Relaxed surfaces of Rh2ReC3Ti2Mo (R3m)

Miller indices refer to the conventional cell with roughly a = 2.9 Å, c = 42.1 Å. A slab's termination, or an adsorbate's site, needn't be the most stable one. Unless it was free, the lattice is the bulk crystal's, which may come from another functional.

A (0001) slab (3 C, 1 Mo, 1 Re, 2 Rh and 2 Ti atoms), relaxed in r2SCAN with the first 5 atoms held:
9
Lattice="2.952 0 0 -1.476 2.5565 0 0 0 26.335" pbc="T T F"
Rh 0 0 6.145
Re 1.476 0.852 8.144
C 0 0 9.346
Ti 0 1.704 10.656
C 1.476 0.852 11.927
Mo 0 0 13.254
C 1.476 0.852 14.566
Ti 0 1.704 15.79
Rh 0 0 17.652

A (0001) slab with H2O added as an adsorbate (21 C, 2 H, 7 Mo, 1 O, 7 Re, 14 Rh and 14 Ti atoms), relaxed in r2SCAN with the first 35 atoms held:
66
Lattice="-1.476 7.6696 0 -7.3801 2.5565 0 0 0 26.335" pbc="T T F"
Rh 0 0 6.184
Rh -4.428 2.557 6.184
Rh -1.476 2.557 6.184
Rh -5.904 5.113 6.184
Rh -2.952 5.113 6.184
Rh -7.38 7.67 6.184
Rh -4.428 7.67 6.184
Ti -2.952 1.704 8.047
Ti -7.38 4.261 8.047
Ti -4.428 4.261 8.047
Ti -1.476 4.261 8.047
Ti -5.904 6.817 8.047
Ti -2.952 6.817 8.047
Ti -7.38 9.374 8.047
C -1.476 0.852 9.272
C -5.904 3.409 9.272
C -2.952 3.409 9.272
C -7.38 5.965 9.272
C -4.428 5.965 9.272
C -1.476 5.965 9.272
C -5.904 8.522 9.272
Mo 0 0 10.583
Mo -4.428 2.557 10.583
Mo -1.476 2.557 10.583
Mo -5.904 5.113 10.583
Mo -2.952 5.113 10.583
Mo -7.38 7.67 10.583
Mo -4.428 7.67 10.583
C -1.476 0.852 11.908
C -5.904 3.409 11.908
C -2.952 3.409 11.908
C -7.38 5.965 11.908
C -4.428 5.965 11.908
C -1.476 5.965 11.908
C -5.904 8.522 11.908
Ti -2.956 1.703 13.188
Ti -7.377 4.259 13.189
Ti -4.427 4.261 13.185
Ti -1.475 4.264 13.189
Ti -5.904 6.817 13.185
Ti -2.952 6.818 13.184
Ti -7.38 9.375 13.189
C -0.001 0.004 14.495
C -4.424 2.555 14.495
C -1.476 2.557 14.505
C -5.907 5.109 14.495
C -2.947 5.113 14.495
C -7.384 7.666 14.496
C -4.431 7.673 14.494
Re -1.477 0.845 15.705
Re -5.902 3.405 15.692
Re -2.957 3.414 15.705
Re -7.373 5.968 15.71
Re -4.429 5.965 15.691
Re -1.473 5.97 15.693
Re -5.911 8.52 15.692
Rh -4.449 2.561 17.704
Rh -1.473 2.557 17.726
Rh -5.869 5.109 17.705
Rh -2.97 5.139 17.703
Rh -4.435 7.645 17.701
Rh -7.365 7.698 17.709
Rh -8.848 10.204 17.706
O -1.602 2.479 19.984
H -1.675 1.525 20.131
H -2.495 2.826 20.128

A (0001) slab with H2O added as an adsorbate (21 C, 2 H, 7 Mo, 1 O, 7 Re, 14 Rh and 14 Ti atoms), relaxed in r2SCAN with the first 35 atoms held:
66
Lattice="-1.476 7.6696 0 -7.3801 2.5565 0 0 0 26.335" pbc="T T F"
Rh 0 0 6.145
Rh -4.428 2.557 6.145
Rh -1.476 2.557 6.145
Rh -5.904 5.113 6.145
Rh -2.952 5.113 6.145
Rh -7.38 7.67 6.145
Rh -4.428 7.67 6.145
Re -1.476 0.852 8.144
Re -5.904 3.409 8.144
Re -2.952 3.409 8.144
Re -7.38 5.965 8.144
Re -4.428 5.965 8.144
Re -1.476 5.965 8.144
Re -5.904 8.522 8.144
C 0 0 9.346
C -4.428 2.557 9.346
C -1.476 2.557 9.346
C -5.904 5.113 9.346
C -2.952 5.113 9.346
C -7.38 7.67 9.346
C -4.428 7.67 9.346
Ti -2.952 1.704 10.656
Ti -7.38 4.261 10.656
Ti -4.428 4.261 10.656
Ti -1.476 4.261 10.656
Ti -5.904 6.817 10.656
Ti -2.952 6.817 10.656
Ti -7.38 9.374 10.656
C -1.476 0.852 11.927
C -5.904 3.409 11.927
C -2.952 3.409 11.927
C -7.38 5.965 11.927
C -4.428 5.965 11.927
C -1.476 5.965 11.927
C -5.904 8.522 11.927
Mo 0 0 13.256
Mo -4.429 2.556 13.255
Mo -1.476 2.556 13.255
Mo -5.904 5.113 13.255
Mo -2.952 5.114 13.255
Mo -7.38 7.67 13.255
Mo -4.428 7.67 13.255
C -1.476 0.851 14.568
C -5.904 3.408 14.567
C -2.952 3.409 14.566
C -7.381 5.966 14.565
C -4.427 5.965 14.566
C -1.476 5.966 14.569
C -5.904 8.522 14.566
Ti -2.955 1.704 15.785
Ti -7.38 4.253 15.796
Ti -4.43 4.264 15.783
Ti -1.474 4.256 15.784
Ti -5.902 6.816 15.778
Ti -2.944 6.822 15.799
Ti -7.387 9.378 15.799
Rh -7.38 2.56 17.678
Rh -4.414 2.555 17.655
Rh -1.48 2.564 17.654
Rh -5.9 5.118 17.653
Rh -2.961 5.098 17.655
Rh -7.373 7.655 17.654
Rh -4.441 7.668 17.654
O -1.465 7.485 20.118
H -2.221 6.886 20.167
H -8.075 9.461 20.158

A (0001) slab with NH3 added as an adsorbate (21 C, 3 H, 7 Mo, 1 N, 7 Re, 14 Rh and 14 Ti atoms), relaxed in r2SCAN with the first 35 atoms held:
67
Lattice="-1.476 7.6696 0 -7.3801 2.5565 0 0 0 26.335" pbc="T T F"
Rh 0 0 6.184
Rh -4.428 2.557 6.184
Rh -1.476 2.557 6.184
Rh -5.904 5.113 6.184
Rh -2.952 5.113 6.184
Rh -7.38 7.67 6.184
Rh -4.428 7.67 6.184
Ti -2.952 1.704 8.047
Ti -7.38 4.261 8.047
Ti -4.428 4.261 8.047
Ti -1.476 4.261 8.047
Ti -5.904 6.817 8.047
Ti -2.952 6.817 8.047
Ti -7.38 9.374 8.047
C -1.476 0.852 9.272
C -5.904 3.409 9.272
C -2.952 3.409 9.272
C -7.38 5.965 9.272
C -4.428 5.965 9.272
C -1.476 5.965 9.272
C -5.904 8.522 9.272
Mo 0 0 10.583
Mo -4.428 2.557 10.583
Mo -1.476 2.557 10.583
Mo -5.904 5.113 10.583
Mo -2.952 5.113 10.583
Mo -7.38 7.67 10.583
Mo -4.428 7.67 10.583
C -1.476 0.852 11.908
C -5.904 3.409 11.908
C -2.952 3.409 11.908
C -7.38 5.965 11.908
C -4.428 5.965 11.908
C -1.476 5.965 11.908
C -5.904 8.522 11.908
Ti -2.951 1.707 13.19
Ti -7.38 4.26 13.185
Ti -4.429 4.261 13.185
Ti -1.476 4.261 13.19
Ti -5.907 6.817 13.19
Ti -2.95 6.815 13.19
Ti -7.379 9.374 13.185
C -4.423 2.557 14.496
C -1.48 2.553 14.496
C -5.907 5.117 14.496
C -2.953 5.118 14.496
C -7.375 7.668 14.496
C -4.428 7.67 14.502
C -1.478 7.665 14.496
Re -1.467 0.854 15.706
Re -5.904 3.409 15.693
Re -2.95 3.414 15.692
Re -7.386 5.964 15.692
Re -4.431 5.957 15.706
Re -1.472 5.961 15.692
Re -5.91 8.528 15.706
Rh -7.348 2.55 17.705
Rh -4.439 2.588 17.705
Rh -1.467 2.585 17.708
Rh -5.926 5.088 17.705
Rh -2.932 5.091 17.708
Rh -7.409 7.663 17.708
Rh -4.428 7.67 17.738
N -4.428 7.67 19.9
H -3.635 7.137 20.241
H -5.285 7.25 20.241
H -4.362 8.622 20.241

A (0001) slab with NH3 added as an adsorbate (21 C, 3 H, 7 Mo, 1 N, 7 Re, 14 Rh and 14 Ti atoms), relaxed in r2SCAN with the first 35 atoms held:
67
Lattice="-1.476 7.6696 0 -7.3801 2.5565 0 0 0 26.335" pbc="T T F"
Rh 0 0 6.145
Rh -4.428 2.557 6.145
Rh -1.476 2.557 6.145
Rh -5.904 5.113 6.145
Rh -2.952 5.113 6.145
Rh -7.38 7.67 6.145
Rh -4.428 7.67 6.145
Re -1.476 0.852 8.144
Re -5.904 3.409 8.144
Re -2.952 3.409 8.144
Re -7.38 5.965 8.144
Re -4.428 5.965 8.144
Re -1.476 5.965 8.144
Re -5.904 8.522 8.144
C 0 0 9.346
C -4.428 2.557 9.346
C -1.476 2.557 9.346
C -5.904 5.113 9.346
C -2.952 5.113 9.346
C -7.38 7.67 9.346
C -4.428 7.67 9.346
Ti -2.952 1.704 10.656
Ti -7.38 4.261 10.656
Ti -4.428 4.261 10.656
Ti -1.476 4.261 10.656
Ti -5.904 6.817 10.656
Ti -2.952 6.817 10.656
Ti -7.38 9.374 10.656
C -1.476 0.852 11.927
C -5.904 3.409 11.927
C -2.952 3.409 11.927
C -7.38 5.965 11.927
C -4.428 5.965 11.927
C -1.476 5.965 11.927
C -5.904 8.522 11.927
Mo -0.001 0 13.255
Mo -4.428 2.556 13.255
Mo -1.476 2.556 13.255
Mo -5.904 5.114 13.255
Mo -2.953 5.114 13.255
Mo -7.379 7.67 13.255
Mo -4.428 7.67 13.256
C -1.476 0.852 14.568
C -5.904 3.409 14.567
C -2.953 3.409 14.565
C -7.38 5.964 14.565
C -4.428 5.966 14.568
C -1.475 5.966 14.565
C -5.904 8.521 14.568
Ti -2.952 1.692 15.801
Ti -7.379 4.266 15.783
Ti -4.424 4.258 15.783
Ti -1.476 4.261 15.772
Ti -5.893 6.824 15.801
Ti -2.963 6.823 15.801
Ti -7.385 9.372 15.783
Rh -7.364 2.554 17.657
Rh -4.433 2.572 17.657
Rh -1.47 2.57 17.655
Rh -5.914 5.101 17.657
Rh -2.944 5.101 17.655
Rh -7.395 7.668 17.655
Rh -4.428 7.67 17.701
N -4.428 7.67 19.989
H -4.429 6.72 20.342
H -5.25 8.145 20.342
H -3.605 8.144 20.342
